Relaxed structures from a DFT study of N on O's site in amorphous In-Ga oxide (In:Ga = 3:1)

They can include metastable forms and reference structures, such as a clean host or a free molecule. Learned potentials proposed many of the starting structures, and made any amorphous part.

A periodic cell (Ga18In54NO107, charge -1), relaxed in HSE06:
180
Lattice="13.3473 0 0 0 13.3473 0 0 0 13.3473" pbc="T T T"
In 10.193 4.475 0.02
In 8.415 12.049 0.052
O 10.248 0.393 0.196
O 3.651 4.834 0.289
In 7.958 7.018 0.321
Ga 5.542 5.129 0.52
O 7.391 0.603 0.559
O 4.392 0.648 0.795
In 3.775 2.688 0.847
In 10.389 9.779 0.834
O 1.896 1.608 0.886
In 0.292 10.975 0.886
O 5.81 3.362 0.954
In 1.871 5.815 1.113
In 3.048 9.078 1.245
O 7.016 10.973 1.222
O 9.434 5.99 1.304
O 0.015 6.851 1.311
O 11.588 3.885 1.443
O 6.297 6.446 1.548
In 0.089 2.511 1.561
In 2.659 13.093 1.639
O 8.914 8.568 1.693
O 9.604 11.634 1.765
In 7.427 2.306 1.914
O 5.035 9.228 1.988
O 3.284 11.12 2.029
O 11.997 10.036 2.095
O 3.066 7.137 2.234
Ga 10.407 13.318 2.173
O 1.263 9.441 2.255
O 11.851 1.278 2.38
O 1.018 4.398 2.433
O 0.813 12.269 2.491
O 9.136 1.196 2.776
In 12.45 5.326 2.82
Ga 9.589 7.176 2.768
In 12.972 8.289 2.931
In 8.103 10.343 2.947
O 3.622 2.998 2.967
O 8.441 3.812 3.029
In 5.101 11.155 3.063
In 10.372 2.787 3.239
O 11.326 7.053 3.204
In 5.575 7.519 3.15
O 0.934 1.886 3.47
O 3.884 13.288 3.505
O 6.332 1.636 3.633
O 11.376 12.433 3.663
Ga 4.521 1.66 3.776
In 1.826 10.839 3.791
O 6.835 11.847 3.796
In 13.121 0.263 3.872
Ga 11.328 10.614 3.876
Ga 7.612 5.114 4.024
O 6.782 8.992 3.976
O 5.828 5.581 4.133
O 8.422 6.778 4.096
In 1.964 3.479 4.232
O 11.806 3.878 4.186
In 2.435 7.088 4.206
O 0.409 6.633 4.255
N 9.657 9.852 4.28
O 12.864 9.722 4.575
O 3.811 10.893 4.777
O 4.286 7.728 4.932
In 7.079 0.191 4.962
O 2.027 9.057 5.082
O 1.464 12.496 5.134
O 2.799 5.24 5.167
O 3.867 1.729 5.576
O 10.091 2.181 5.59
O 8.029 4.592 5.732
In 7.647 8.232 5.666
In 3.561 12.872 5.652
O 12.452 0.81 5.832
Ga 3.946 9.373 5.827
Ga 9.328 10.925 5.753
O 8.743 12.684 5.842
In 4.776 5.731 5.944
In 12.007 3.053 6.137
O 0.722 3.594 6.088
Ga 0.485 9.208 6.114
Ga 8.581 2.96 6.225
In 0.323 5.747 6.225
O 5.556 12.826 6.317
O 10.976 11.352 6.428
O 7.182 1.783 6.479
In 10.586 0.152 6.564
O 11.668 5.356 6.579
O 5.704 9.574 6.552
O 6.379 6.928 6.826
O 8.263 9.973 6.947
In 0.462 12.723 6.929
O 0.396 7.681 7.114
In 5.026 2.251 7.185
O 9.013 7.155 7.202
O 0.349 10.578 7.303
O 5.488 4.289 7.417
Ga 10.747 6.556 7.545
In 6.484 11.311 7.467
In 7.714 5.467 7.62
O 3.339 9.327 7.614
O 3.901 6.491 7.815
O 2.684 12.395 7.773
O 0.994 1.113 8.038
O 8.694 3.532 8.022
O 11.258 8.296 8.139
O 1.005 5.239 8.161
In 5.211 8.295 8.189
In 11.813 10.677 8.211
O 11.886 2.7 8.275
In 1.32 3.204 8.278
O 12.159 12.754 8.254
O 9.681 0.766 8.377
In 7.776 1.496 8.633
O 3.233 2.274 8.626
In 8.998 8.866 8.621
Ga 3.253 10.825 8.69
Ga 2.349 6.283 8.777
O 5.782 1.446 8.899
O 5.045 11.132 9.036
O 7.436 12.531 8.952
Ga 2.461 0.453 9.059
O 10.386 5.579 9.138
In 13.106 8.013 9.181
O 7.005 8.779 9.207
In 5.016 5.238 9.321
In 10.355 3.476 9.44
O 10.048 10.665 9.395
In 12.665 1.017 9.466
O 7.12 5.77 9.631
O 1.678 7.635 9.763
In 9.494 12.607 9.819
O 3.022 4.972 9.938
O 12.696 9.946 10.104
O 4.706 7.491 10.195
O 0.515 2.691 10.284
O 2.477 10.333 10.273
In 5.751 12.625 10.319
O 3.655 0.169 10.432
O 0.98 13.192 10.426
In 4.546 2.122 10.529
O 8.61 2.631 10.477
O 9.572 8.113 10.486
Ga 10.482 6.528 10.724
O 11.139 0.4 10.782
O 5.561 3.877 10.764
In 6.741 7.531 10.826
O 12.309 6.937 10.857
In 2.95 8.418 11.193
In 10.849 9.664 11.185
In 7.55 4.301 11.322
In 0.878 11.198 11.302
O 6.042 1.041 11.545
O 11.205 3.722 11.499
O 8.402 12.962 11.497
Ga 12.925 3.215 11.788
In 2.43 4.618 11.82
O 9.295 5.71 11.888
O 3.084 2.564 12.017
In 1.738 0.882 12.166
In 8.702 1.46 12.297
O 5.78 11.787 12.299
O 6.582 5.793 12.433
Ga 11.734 0.107 12.501
O 1.928 6.75 12.465
O 7.165 8.542 12.524
O 9.586 10.603 12.482
O 12.456 11.751 12.632
O 12.979 1.536 12.744
In 13.296 7.644 12.654
O 1.018 9.519 12.735
O 4.009 9.049 12.793
O 0.686 4.207 12.871
O 11.464 8.58 12.871
Ga 5.767 0.136 13.111
O 1.764 12.314 13.086
O 8.483 3.267 13.244
In 5.817 9.905 13.31
